Relaxed crystal structures

Ti3Co4Zn (R-3m), relaxed in r2SCAN:
{"group": "R-3m", "cell": {"a": 4.15, "c": 20.408}, "sites": [["Ti", "3a", 0, 0, 0], ["Ti", "6c", 0, 0, 0.2446], ["Co", "6c", 0, 0, 0.1215], ["Co", "6c", 0, 0, 0.3725], ["Zn", "3b", 0, 0, 0.5]]}

ZrTi3Al4 (P4/mmm), relaxed in r2SCAN:
{"group": "P4/mmm", "cell": {"a": 2.875, "c": 16.332}, "sites": [["Ti", "1a", 0, 0, 0], ["Ti", "2g", 0, 0, 0.2432], ["Zr", "1b", 0, 0, 0.5], ["Al", "2h", 0.5, 0.5, 0.1215], ["Al", "2h", 0.5, 0.5, 0.3646]]}

ZrTi3C4 (Cmmm), relaxed in r2SCAN:
{"group": "Cmmm", "cell": {"a": 6.269, "b": 8.86, "c": 3.141}, "sites": [["Ti", "2a", 0, 0, 0], ["Ti", "4f", 0.25, 0.25, 0.5], ["Zr", "2b", 0.5, 0, 0], ["C", "4h", 0.2388, 0, 0.5], ["C", "4i", 0, 0.2444, 0]]}

Ti3Ru4Si (Im-3m), relaxed in r2SCAN:
{"group": "Im-3m", "cell": {"a": 6.044}, "sites": [["Si", "2a", 0, 0, 0], ["Ti", "6b", 0, 0.5, 0.5], ["Ru", "8c", 0.25, 0.25, 0.25]]}
